Relaxed structures from a DFT study of these cases:
- an O vacancy with added N near the interface of amorphous HfO2 on amorphous In3GaZn2O8
- an O vacancy near the interface of amorphous HfO2 on amorphous In3GaZn2O8

They can include metastable forms and reference structures, such as a clean host or a free molecule. Learned potentials proposed many of the starting structures, and made any amorphous part.

A periodic cell (Ga10Hf40In30NO159Zn20, charge +4, net moment 1 μB), relaxed in r2SCAN:
260
Lattice="11 0 0 0 11 0 0 0 26.6804" pbc="T T T"
O 5.253 3.466 0.07
O 5.933 8.567 0.127
In 1.617 9.182 0.142
O 4.521 5.965 0.327
O 4.134 0.206 0.605
O 7.156 10.977 0.586
O 3.364 8.312 0.668
Ga 0.887 4.068 0.764
O 8.467 8.077 0.805
O 10.424 5.308 0.947
O 0.163 7.809 1.048
In 9.477 2.153 1.085
Zn 4.883 1.889 1.159
O 7.14 5.391 1.389
Zn 6.666 7.27 1.424
In 9.832 9.564 1.617
O 0.819 10.309 1.778
O 1.928 5.14 1.914
In 4.601 9.574 1.905
O 0.506 2.703 2.013
Zn 5.727 4.203 2.037
In 3.596 6.589 2.059
O 9.156 0.464 2.328
Ga 0.666 6.494 2.324
In 1.778 1.045 2.405
O 6.395 2.371 2.463
In 8.85 5.225 2.482
Zn 7.22 0.554 2.631
O 3.494 2.221 2.587
O 5.285 7.715 2.765
O 9.062 3.202 2.902
O 2.015 7.419 3.177
O 3.044 10.443 3.173
O 4.628 5.097 3.334
Zn 3.075 3.919 3.401
O 5.723 10.667 3.407
O 10.37 6.181 3.569
In 1.456 9.249 3.795
O 10.204 9.207 3.783
Zn 4.239 0.859 3.951
Zn 7.498 2.666 4.05
In 10.992 3.396 4.108
O 0.616 1.264 4.292
O 7.851 5.68 4.296
In 9.816 0.167 4.567
In 5.704 6.609 4.644
In 9.167 7.501 4.722
O 7.225 8.193 4.679
O 7.853 0.739 4.815
O 1.815 4.115 4.777
In 6.544 9.96 5.336
O 3.432 1.38 5.556
O 3.755 6.971 5.612
O 9.765 3.78 5.668
O 7.03 3.161 5.809
O 1.767 9.345 5.827
Ga 8.035 4.746 5.954
In 1.497 1.04 6.315
In 2.576 5.337 6.308
O 4.677 9.761 6.297
O 6.28 5.624 6.381
O 10.565 0.044 6.521
Ga 3.308 8.5 6.548
O 9.828 7.984 6.585
Ga 4.219 0.442 6.981
Zn 5.452 3.626 6.963
In 7.573 1.451 7.057
Zn 0.263 9.168 7.07
O 7.439 10.375 7.165
O 5.52 1.606 7.438
O 8.786 5.334 7.537
O 0.956 5.587 7.505
O 3.802 4.317 7.561
In 10.574 4.003 7.719
O 2.692 0.262 7.942
O 0.836 2.25 7.93
Ga 9.112 7.077 7.997
O 9.083 2.367 8.072
Zn 6.284 6.115 8.216
O 2.815 8.101 8.268
In 10.276 0.608 8.598
O 6.309 4.116 8.817
O 7.496 7.594 8.754
O 0.467 9.801 8.892
Zn 1.452 6.745 9.031
In 7.002 9.687 9.093
O 10.401 7.062 9.31
Zn 2.094 1.954 9.402
Zn 5.404 1.329 9.486
O 7.288 1.234 9.631
In 4.298 4.476 9.638
In 2.609 9.779 9.578
O 4.966 10.391 9.576
O 9.023 10.053 9.723
In 8.013 3.423 9.76
O 10.057 4.264 9.826
O 3.961 2.449 9.893
O 5.259 6.445 9.876
O 2.63 5.679 10.273
Ga 10.484 8.828 10.293
O 10.414 1.214 10.546
O 1.33 8.066 10.725
O 2.307 0.462 10.769
Ga 9.807 5.934 10.811
In 7.008 7.086 11.037
In 8.484 0.592 11.234
O 1.649 2.969 11.216
O 8.009 5.281 11.17
In 3.762 7.205 11.17
O 6.636 9.109 11.169
O 9.16 7.684 11.359
In 10.598 3.044 11.609
O 3.542 9.174 11.622
Ga 5.147 10.133 11.571
O 8.479 2.706 11.757
Zn 0.749 0.394 11.856
In 3.564 1.917 11.95
O 4.072 4.09 12.077
In 2.033 4.798 12.13
O 10.796 9.71 12.109
O 5.453 0.894 12.213
O 10.873 5.256 12.205
O 5.409 6.775 12.58
In 1.346 8.375 12.818
Zn 8.071 4.228 12.899
O 8.045 10.706 13.012
In 9.13 8.818 13.134
O 10.85 1.528 13.175
O 2.609 6.617 13.206
Ga 5.016 5.096 13.258
O 2.659 1.008 13.621
O 5.219 9.859 13.694
O 6.424 4.086 13.795
O 10.722 7.523 13.906
O 1.256 3.954 13.983
Zn 5.886 8.056 14.026
O 7.735 7.703 14.094
Hf 6.397 0.398 14.206
O 9.199 4.621 14.421
Hf 10.987 5.606 14.389
Zn 3.408 10.366 14.379
Zn 9.826 0.73 14.679
Hf 1.222 2.054 14.693
O 2.252 8.777 14.727
O 4.353 5.274 15.006
O 5.225 1.917 15.088
Hf 3.187 6.963 15.328
O 8.143 0.337 15.376
O 0.558 10.988 15.405
Zn 8.293 6.666 15.552
O 10.45 2.429 15.672
O 4.918 7.98 15.715
Hf 5.855 3.873 15.753
O 1.518 5.923 15.835
O 5.903 10.744 16.208
O 2.517 2.358 16.253
O 7.521 2.74 16.343
O 10.02 5.925 16.292
Hf 9.255 3.847 16.412
O 7.018 5.378 16.419
O 3.199 10.661 16.384
Hf 1.382 9.725 16.642
Hf 4.386 1.202 16.819
O 7.664 7.879 17.065
Hf 7.86 0.854 17.274
O 2.584 7.774 17.314
O 10.879 8.243 17.317
Hf 5.882 8.913 17.253
O 4.742 3.416 17.395
O 0.168 4.064 17.604
Hf 0.66 6.358 17.64
O 9.596 10.628 17.614
Hf 2.028 3.25 17.94
O 8.655 4.569 18.248
O 5.985 1.255 18.302
O 9.265 1.99 18.284
Hf 9.116 8.757 18.267
Hf 7.106 5.955 18.389
O 5.343 7.25 18.399
O 7.322 10.026 18.469
O 1.404 10.572 18.521
O 3.409 1.844 18.708
O 2.238 5.131 18.707
O 4.683 9.736 18.789
O 0.91 2.042 19.14
Hf 3.554 7.992 19.168
Hf 10.518 0.462 19.251
Hf 5.248 2.944 19.412
Hf 10.086 3.6 19.403
O 10.713 5.812 19.518
O 8.39 7.142 19.487
O 6.167 4.696 19.563
O 1.499 7.639 19.716
O 10.166 9.37 19.88
Hf 2.612 0.523 20.069
Hf 6.195 10.906 20.068
O 6.806 2.164 20.518
Hf 1.582 5.706 20.615
O 3.697 6.538 20.592
O 9.855 1.884 20.727
O 4.563 0.972 20.776
O 8.792 4.425 20.785
O 2.958 9.536 20.76
O 0.75 0.082 21.023
O 0.575 3.921 20.981
O 7.941 10.735 21.017
Hf 9.379 6.307 21.122
Hf 0.743 8.977 21.15
O 4.362 3.615 21.173
O 5.807 9.467 21.599
O 2.359 1.81 21.745
Hf 7.447 3.441 21.848
O 0.192 6.919 21.891
Hf 0.377 2.091 21.975
O 8.005 7.496 22.094
Hf 4.466 5.477 22.174
Hf 7.794 9.445 22.426
O 6.513 5.142 22.481
O 2.347 5.541 22.514
Hf 4.158 2.133 22.645
Hf 4.003 9.154 22.598
O 10.035 9.339 22.573
O 1.92 8.612 22.875
O 9.106 5.37 23.09
O 4.232 0.068 23.246
O 4.559 7.273 23.194
O 6.215 2.215 23.271
O 8.767 2.701 23.322
O 0.48 3.277 23.703
O 4.182 4.064 23.697
O 0.173 0.769 23.761
Hf 7.504 6.485 23.846
Hf 1.477 6.815 23.774
O 8.291 10.683 24.118
O 6.594 8.456 24.261
Hf 10.454 9.987 24.363
Hf 7.563 1.574 24.509
O 3.226 1.905 24.588
Hf 9.772 4.12 24.551
O 8.945 8.019 24.813
O 3.707 9.146 24.789
O 0.111 5.732 24.924
O 5.948 5.839 25.034
Hf 1.258 1.988 25.072
O 2.929 6.333 25.097
O 0.51 8.347 25.181
Hf 3.793 0.059 25.274
O 6.038 0.14 25.379
O 8.553 5.556 25.549
Hf 4.686 7.479 25.475
Hf 3.884 4.499 25.627
O 1.744 0.06 25.782
Hf 7.625 9.267 25.835
O 8.243 2.895 25.927
O 10.747 2.831 26.209
O 2.196 3.576 26.244
Hf 10.054 6.953 26.157
Zn 6.947 4.534 26.273
O 9.59 10.241 26.253
N 6.508 0.836 26.509

A periodic cell (Ga10Hf40In30NO159Zn20, charge +4, net moment 1 μB), relaxed in r2SCAN:
260
Lattice="11 0 0 0 11 0 0 0 26.6804" pbc="T T T"
O 5.226 3.327 0.011
In 1.637 9.255 0.235
O 4.362 5.826 0.299
O 4.467 0.087 0.623
O 3.399 8.298 0.667
Ga 0.87 4.143 0.76
O 10.441 5.361 0.916
O 0.299 7.831 1.107
Zn 4.876 1.842 1.198
O 7.553 9.947 1.204
In 9.582 2.263 1.342
O 7.042 5.353 1.369
Zn 6.816 7.375 1.459
O 8.774 7.46 1.532
In 9.592 9.474 1.777
O 0.632 10.342 1.792
Zn 5.753 4.117 2.039
O 1.938 5.145 1.958
In 4.624 9.542 2.006
O 0.535 2.813 2.081
In 3.634 6.545 2.078
O 6.496 2.272 2.348
Zn 7.189 0.393 2.424
In 8.825 5.438 2.413
Ga 0.716 6.517 2.394
O 9.217 0.559 2.509
In 1.667 1.062 2.468
O 3.457 2.182 2.573
O 5.326 7.685 2.744
O 9.034 3.398 2.98
O 2.964 10.443 3.11
O 2.091 7.425 3.235
O 4.659 5.044 3.34
Zn 3.072 3.893 3.396
O 5.689 10.7 3.502
O 10.502 6.019 3.68
In 1.414 9.234 3.813
Zn 4.188 0.846 3.943
O 10.204 9.198 3.884
Zn 7.499 2.556 4.004
In 10.967 3.666 4.135
O 0.597 1.384 4.34
O 7.9 5.731 4.325
In 9.83 0.234 4.593
In 5.747 6.6 4.647
In 9.185 7.479 4.74
O 1.867 4.094 4.829
O 7.226 8.193 4.76
O 7.86 0.748 4.922
In 6.562 9.981 5.366
O 3.418 1.405 5.548
O 3.81 6.964 5.645
O 7.015 3.164 5.751
O 9.756 3.754 5.751
O 1.787 9.295 5.838
Ga 8.046 4.727 5.944
In 1.48 1.179 6.317
In 2.606 5.351 6.319
O 4.679 9.775 6.329
O 6.277 5.587 6.388
O 10.605 0.07 6.545
O 9.844 7.988 6.608
Ga 3.333 8.494 6.558
Zn 5.459 3.635 6.928
Ga 4.201 0.463 6.954
In 7.582 1.467 7.018
Zn 0.278 9.194 7.059
O 7.444 10.385 7.215
O 5.523 1.607 7.433
O 0.973 5.589 7.514
O 3.799 4.279 7.566
O 8.757 5.347 7.557
In 10.56 4.027 7.748
O 2.685 0.32 7.947
O 0.818 2.288 7.985
Ga 9.118 7.085 8.005
O 9.058 2.356 8.117
Zn 6.329 6.105 8.209
O 2.853 8.099 8.297
In 10.274 0.606 8.604
O 6.313 4.108 8.826
O 7.507 7.598 8.79
O 0.485 9.801 8.906
Zn 1.461 6.748 9.025
In 7.011 9.7 9.112
O 10.41 7.052 9.322
Zn 5.395 1.316 9.445
Zn 2.117 1.953 9.4
In 4.31 4.477 9.617
In 2.631 9.803 9.556
O 4.952 10.379 9.618
O 7.266 1.208 9.685
In 7.997 3.399 9.775
O 10.045 4.265 9.846
O 9.043 10.048 9.75
O 3.975 2.452 9.907
O 5.268 6.448 9.865
O 2.639 5.66 10.281
Ga 10.504 8.82 10.286
O 10.42 1.208 10.564
O 1.348 8.049 10.732
O 2.329 0.46 10.781
Ga 9.809 5.93 10.822
In 7.009 7.091 11.027
In 3.755 7.222 11.119
In 8.483 0.575 11.248
O 8.01 5.283 11.205
O 6.672 9.13 11.207
O 1.656 2.943 11.255
O 9.173 7.68 11.357
In 10.599 3.051 11.598
Ga 5.153 10.128 11.584
O 3.546 9.168 11.667
Zn 0.75 0.384 11.823
O 8.486 2.694 11.773
In 3.601 1.914 11.943
O 4.078 4.074 12.109
In 2.049 4.784 12.14
O 10.817 9.704 12.132
O 10.886 5.242 12.216
O 5.477 0.888 12.251
O 5.392 6.784 12.565
In 1.347 8.347 12.817
Zn 8.073 4.214 12.91
In 9.14 8.786 13.123
O 8.144 10.733 13.081
O 10.837 1.525 13.184
O 2.587 6.593 13.241
Ga 5.022 5.111 13.256
O 2.695 0.967 13.609
O 5.248 9.852 13.701
O 6.43 4.106 13.814
O 10.714 7.485 13.907
O 1.262 3.9 14.001
Zn 5.877 8.038 14.023
O 7.729 7.684 14.075
Hf 6.389 0.414 14.223
O 9.272 4.466 14.422
Hf 0.004 5.565 14.395
Zn 3.44 10.306 14.382
Zn 9.764 0.621 14.553
Hf 1.284 1.973 14.637
O 2.217 8.782 14.732
O 4.363 5.295 15.013
O 5.213 1.933 15.087
Hf 3.171 6.968 15.328
O 0.517 0.033 15.42
O 8.121 0.361 15.415
O 10.355 2.413 15.594
Zn 8.318 6.749 15.574
O 4.898 7.997 15.708
Hf 5.825 3.88 15.757
O 1.515 5.908 15.842
O 2.48 2.324 16.231
O 5.865 10.751 16.194
O 9.992 5.941 16.265
O 7.467 2.75 16.375
O 7.096 5.349 16.389
O 3.174 10.655 16.368
Hf 9.162 3.903 16.475
Hf 1.364 9.732 16.655
Hf 4.365 1.197 16.82
O 7.646 7.906 17.064
Hf 7.848 0.88 17.297
O 2.549 7.8 17.306
O 10.851 8.261 17.312
Hf 5.859 8.942 17.254
O 4.647 3.429 17.366
O 0.165 4.053 17.53
Hf 0.652 6.38 17.636
O 9.582 10.654 17.647
Hf 2.052 3.27 17.906
O 9.318 2.061 18.169
O 5.957 1.267 18.279
O 8.663 4.623 18.271
Hf 9.1 8.784 18.296
Hf 7.092 5.996 18.359
O 5.323 7.268 18.377
O 7.301 10.046 18.465
O 1.396 10.584 18.518
O 3.392 1.829 18.682
O 2.219 5.15 18.69
O 4.671 9.753 18.781
O 0.919 2.076 19.099
Hf 3.541 8.02 19.169
Hf 10.54 0.48 19.254
Hf 5.216 2.966 19.397
Hf 10.136 3.622 19.393
O 6.123 4.714 19.446
O 10.723 5.802 19.486
O 8.392 7.149 19.462
O 1.49 7.65 19.702
O 10.173 9.362 19.898
Hf 2.602 0.561 20.094
Hf 6.202 10.951 20.086
O 6.812 2.19 20.448
Hf 1.575 5.707 20.612
O 3.685 6.577 20.587
O 9.869 1.904 20.666
O 8.8 4.431 20.731
O 4.549 1.017 20.764
O 2.951 9.563 20.754
O 0.726 0.085 21.022
O 0.555 3.931 21.012
O 7.963 10.78 20.981
O 4.277 3.655 21.099
Hf 9.358 6.302 21.106
Hf 0.782 8.972 21.143
O 5.826 9.534 21.637
O 2.307 1.849 21.739
Hf 7.511 3.398 21.827
O 0.173 6.91 21.862
Hf 0.319 2.101 22.045
O 7.998 7.5 22.024
Hf 4.425 5.481 22.159
O 6.454 5.08 22.364
Hf 7.846 9.462 22.408
O 2.327 5.577 22.5
Hf 4.122 2.167 22.629
Hf 4.02 9.177 22.634
O 10.065 9.238 22.623
O 1.975 8.567 22.856
O 6.222 2.23 23.148
O 8.957 5.337 23.057
O 4.16 0.114 23.215
O 8.89 2.615 23.186
O 4.754 7.299 23.195
O 4.14 4.045 23.621
Hf 7.288 6.46 23.721
O 0.366 0.688 23.755
O 0.427 3.253 23.786
Hf 1.389 6.813 23.785
O 8.426 10.752 24.05
O 7.051 8.475 24.188
Hf 10.451 9.987 24.348
Hf 7.541 1.638 24.468
Hf 9.707 4.181 24.539
O 3.234 1.959 24.633
O 3.886 9.2 24.796
O 10.985 5.82 24.916
O 5.785 5.763 24.974
O 2.846 6.269 25.025
Hf 1.23 1.955 25.189
O 0.564 8.4 25.169
Hf 4.006 0.143 25.3
O 6.174 0.331 25.324
O 8.043 3.296 25.528
O 8.443 6.042 25.451
Hf 4.527 7.368 25.532
Hf 3.874 4.352 25.596
O 9.237 8.968 25.907
Hf 7.275 9.661 25.871
O 1.96 0.149 25.987
N 10.041 0.419 26.162
Zn 6.884 4.704 26.241
O 10.647 2.959 26.273
O 2.153 3.558 26.275
Hf 10.031 7.056 26.298
O 8.868 0.848 26.364
O 6.001 8.3 26.624

A periodic cell (Ga10Hf40In30NO159Zn20, charge +2, net moment 1 μB), relaxed in r2SCAN:
260
Lattice="11 0 0 0 11 0 0 0 26.6804" pbc="T T T"
O 5.233 3.332 0.016
In 1.648 9.257 0.243
O 4.359 5.837 0.302
O 4.412 0.098 0.621
Ga 0.87 4.13 0.749
O 3.415 8.308 0.678
O 10.475 5.383 0.921
O 0.331 7.819 1.117
Zn 4.869 1.844 1.186
In 9.68 2.04 1.22
O 7.424 9.86 1.291
O 7.026 5.363 1.378
Zn 6.846 7.414 1.457
O 8.798 7.425 1.572
In 9.571 9.455 1.749
O 0.663 10.304 1.841
O 0.573 2.753 2.029
O 1.948 5.115 1.962
In 4.69 9.547 1.989
Zn 5.763 4.104 2.057
In 3.633 6.552 2.08
Zn 7.182 0.399 2.42
O 6.44 2.252 2.4
In 8.833 5.352 2.375
Ga 0.707 6.481 2.389
O 9.195 0.463 2.532
In 1.715 1.027 2.458
O 3.473 2.176 2.587
O 5.334 7.676 2.747
O 9.075 3.289 2.857
O 3.01 10.417 3.118
O 4.648 5.039 3.343
O 2.082 7.375 3.259
Zn 3.052 3.894 3.375
O 5.704 10.688 3.535
O 10.497 5.949 3.67
In 1.427 9.213 3.774
Zn 4.214 0.845 3.95
O 10.21 9.142 3.873
Zn 7.572 2.529 3.98
In 10.955 3.59 4.084
O 0.6 1.345 4.322
O 7.894 5.675 4.288
In 9.842 0.168 4.585
In 5.744 6.571 4.634
In 9.191 7.426 4.7
O 1.845 4.048 4.823
O 7.23 8.144 4.796
O 7.884 0.725 4.935
In 6.572 9.949 5.368
O 3.425 1.383 5.556
O 3.808 6.938 5.648
O 7.005 3.137 5.72
O 9.745 3.71 5.711
O 1.785 9.278 5.811
Ga 8.04 4.696 5.917
In 1.482 1.16 6.302
In 2.591 5.323 6.298
O 4.684 9.749 6.342
O 6.277 5.559 6.376
O 10.609 0.048 6.54
Ga 3.324 8.477 6.543
O 9.844 7.96 6.576
Zn 5.456 3.614 6.915
Ga 4.203 0.437 6.966
In 7.576 1.453 6.998
Zn 0.278 9.167 7.038
O 7.439 10.37 7.219
O 5.521 1.592 7.438
O 8.766 5.33 7.519
O 0.966 5.57 7.503
O 3.796 4.268 7.552
In 10.55 4.004 7.723
O 2.673 0.298 7.941
O 0.815 2.274 7.965
Ga 9.11 7.072 7.977
O 9.05 2.34 8.098
Zn 6.324 6.084 8.2
O 2.831 8.091 8.279
In 10.263 0.586 8.594
O 6.31 4.092 8.814
O 7.5 7.581 8.768
O 0.465 9.779 8.888
Zn 1.45 6.74 9.014
In 6.995 9.687 9.114
O 10.391 7.041 9.306
Zn 2.099 1.943 9.398
Zn 5.394 1.315 9.461
In 4.301 4.462 9.609
In 2.608 9.787 9.553
O 4.938 10.381 9.605
O 7.265 1.21 9.698
O 9.025 10.036 9.748
In 7.996 3.38 9.771
O 10.038 4.248 9.83
O 3.961 2.441 9.907
O 5.263 6.43 9.859
O 2.635 5.661 10.26
Ga 10.488 8.808 10.284
O 10.413 1.206 10.543
O 1.327 8.039 10.718
O 2.309 0.45 10.774
Ga 9.796 5.919 10.802
In 7.005 7.077 11.025
In 3.761 7.202 11.132
O 1.646 2.957 11.223
O 7.998 5.268 11.175
O 6.623 9.1 11.18
In 8.497 0.575 11.257
O 9.156 7.669 11.358
In 10.596 3.036 11.608
O 3.524 9.157 11.641
Ga 5.13 10.127 11.584
Zn 0.747 0.385 11.85
O 8.484 2.695 11.778
In 3.563 1.912 11.956
O 4.065 4.079 12.088
In 2.034 4.793 12.12
O 10.802 9.698 12.101
O 5.441 0.884 12.242
O 10.876 5.252 12.194
O 5.399 6.773 12.569
In 1.365 8.374 12.804
Zn 8.064 4.227 12.901
O 8.056 10.692 13.037
In 9.138 8.803 13.127
O 10.839 1.51 13.171
O 2.599 6.604 13.208
Ga 5.006 5.099 13.257
O 2.649 0.996 13.621
O 5.214 9.846 13.695
O 6.415 4.088 13.796
O 10.731 7.524 13.895
O 1.25 3.942 13.976
Zn 5.882 8.044 14.025
O 7.733 7.694 14.081
Hf 6.388 0.391 14.218
O 9.215 4.613 14.404
Hf -0.001 5.608 14.375
Zn 3.404 10.36 14.385
Zn 9.814 0.712 14.679
Hf 1.208 2.043 14.69
O 2.251 8.775 14.721
O 4.348 5.281 15.004
O 5.226 1.919 15.087
Hf 3.186 6.975 15.329
O 8.131 0.349 15.398
O 0.543 10.973 15.403
Zn 8.306 6.69 15.555
O 10.439 2.413 15.668
O 4.92 7.982 15.718
Hf 5.846 3.877 15.755
O 1.525 5.924 15.827
O 2.501 2.347 16.24
O 5.879 10.739 16.194
O 7.517 2.76 16.342
O 10.027 5.939 16.264
Hf 9.262 3.854 16.395
O 7.008 5.4 16.385
O 3.184 10.66 16.383
Hf 1.372 9.734 16.665
Hf 4.378 1.2 16.821
O 7.677 7.906 17.057
Hf 7.865 0.88 17.295
O 2.569 7.79 17.314
O 10.869 8.252 17.326
Hf 5.886 8.931 17.262
O 4.688 3.413 17.366
O 0.185 4.083 17.573
Hf 0.659 6.363 17.631
O 9.602 10.648 17.645
Hf 2.05 3.264 17.925
O 8.676 4.601 18.206
O 5.984 1.27 18.28
O 9.264 2.018 18.281
Hf 9.118 8.777 18.296
Hf 7.116 5.973 18.352
O 5.342 7.277 18.392
O 7.319 10.044 18.473
O 1.396 10.588 18.531
O 3.401 1.833 18.689
O 2.237 5.153 18.704
O 4.687 9.759 18.783
O 0.908 2.072 19.106
Hf 3.556 8.031 19.173
Hf 10.521 0.485 19.282
Hf 5.235 2.962 19.404
Hf 10.109 3.625 19.39
O 6.126 4.713 19.441
O 10.722 5.832 19.495
O 8.396 7.148 19.461
O 1.509 7.675 19.738
O 10.169 9.357 19.923
Hf 2.611 0.557 20.095
Hf 6.231 10.954 20.1
O 6.821 2.201 20.474
Hf 1.577 5.731 20.614
O 3.71 6.596 20.598
O 9.883 1.923 20.712
O 8.772 4.448 20.713
O 4.57 1.025 20.761
O 2.976 9.578 20.764
O 0.74 0.093 21.035
O 0.554 3.96 21.002
O 8.001 10.801 20.979
O 4.296 3.667 21.105
Hf 9.357 6.31 21.107
Hf 0.776 8.994 21.185
O 5.857 9.556 21.645
O 2.332 1.868 21.718
Hf 7.52 3.402 21.863
O 0.163 6.933 21.885
Hf 0.353 2.131 22.043
O 8.019 7.524 22.029
Hf 4.438 5.491 22.162
O 6.459 5.095 22.37
Hf 7.936 9.494 22.427
O 2.333 5.605 22.5
Hf 4.15 2.175 22.629
Hf 4.053 9.183 22.623
O 10.087 9.305 22.696
O 2.008 8.566 22.856
O 8.946 5.348 23.052
O 4.139 0.117 23.2
O 6.225 2.243 23.175
O 8.893 2.623 23.217
O 4.816 7.311 23.204
O 4.138 4.057 23.623
O 0.388 0.737 23.75
Hf 7.29 6.499 23.726
O 0.448 3.295 23.767
Hf 1.389 6.841 23.788
O 8.427 10.776 24.062
O 7.131 8.514 24.212
Hf 7.566 1.649 24.529
Hf 9.716 4.204 24.539
Hf 10.448 10.106 24.469
O 3.233 1.963 24.625
O 3.876 9.199 24.79
O 10.986 5.851 24.916
O 5.791 5.771 24.983
O 2.852 6.285 25.019
Hf 1.229 1.993 25.179
O 0.552 8.434 25.186
Hf 3.989 0.144 25.283
O 6.111 0.332 25.295
O 8.053 3.357 25.519
O 8.45 6.091 25.454
Hf 4.536 7.382 25.538
Hf 3.891 4.368 25.597
Hf 7.295 9.734 25.897
O 1.903 0.156 25.975
O 9.254 9.017 26.048
N 9.932 0.5 26.231
O 10.663 3.043 26.222
Zn 6.894 4.731 26.248
O 2.178 3.573 26.274
Hf 10.046 7.074 26.309
O 8.553 0.786 26.37
O 6.016 8.306 26.596
